Relaxed crystal structures

LuMnGa (P-62m), relaxed in r2SCAN:
{"group": "P-62m", "cell": {"a": 6.918, "c": 4.182}, "sites": [["Lu", "3f", 0.4244, 0, 0], ["Mn", "3g", 0.7653, 0, 0.5], ["Ga", "2d", "1/3", "2/3", 0.5], ["Ga", "1a", 0, 0, 0]]}

LuMnPt (P-62m), relaxed in r2SCAN:
{"group": "P-62m", "cell": {"a": 6.996, "c": 4.096}, "sites": [["Lu", "3f", 0.4117, 0, 0], ["Mn", "3g", 0.755, 0, 0.5], ["Pt", "2d", "1/3", "2/3", 0.5], ["Pt", "1a", 0, 0, 0]]}

ScMnGa (P-62m), relaxed in r2SCAN:
{"group": "P-62m", "cell": {"a": 6.777, "c": 4.039}, "sites": [["Sc", "3f", 0.4233, 0, 0], ["Mn", "3g", 0.7617, 0, 0.5], ["Ga", "2d", "1/3", "2/3", 0.5], ["Ga", "1a", 0, 0, 0]]}

Y3Mn3Ga2B (P-62m), relaxed in r2SCAN:
{"group": "P-62m", "cell": {"a": 7.049, "c": 3.98}, "sites": [["Y", "3f", 0.3916, 0, 0], ["Mn", "3g", 0.7823, 0, 0.5], ["Ga", "2d", "1/3", "2/3", 0.5], ["B", "1a", 0, 0, 0]]}

Y3Mn3In2Ga (P-62m), relaxed in r2SCAN:
{"group": "P-62m", "cell": {"a": 7.3, "c": 4.408}, "sites": [["Y", "3f", 0.4124, 0, 0], ["Mn", "3g", 0.7771, 0, 0.5], ["In", "2d", "1/3", "2/3", 0.5], ["Ga", "1a", 0, 0, 0]]}

YMnAl (P-62m), relaxed in r2SCAN:
{"group": "P-62m", "cell": {"a": 7.072, "c": 4.463}, "sites": [["Y", "3f", 0.4389, 0, 0], ["Mn", "3g", 0.7713, 0, 0.5], ["Al", "2d", "1/3", "2/3", 0.5], ["Al", "1a", 0, 0, 0]]}

Y3Mn3ZnGa2 (P-62m), relaxed in r2SCAN:
{"group": "P-62m", "cell": {"a": 7.03, "c": 4.327}, "sites": [["Y", "3f", 0.4215, 0, 0], ["Mn", "3g", 0.7673, 0, 0.5], ["Ga", "2d", "1/3", "2/3", 0.5], ["Zn", "1a", 0, 0, 0]]}

Y3Mn3Ga2Ge (P-62m), relaxed in r2SCAN:
{"group": "P-62m", "cell": {"a": 7.127, "c": 4.185}, "sites": [["Y", "3f", 0.4168, 0, 0], ["Mn", "3g", 0.7644, 0, 0.5], ["Ga", "2d", "1/3", "2/3", 0.5], ["Ge", "1a", 0, 0, 0]]}
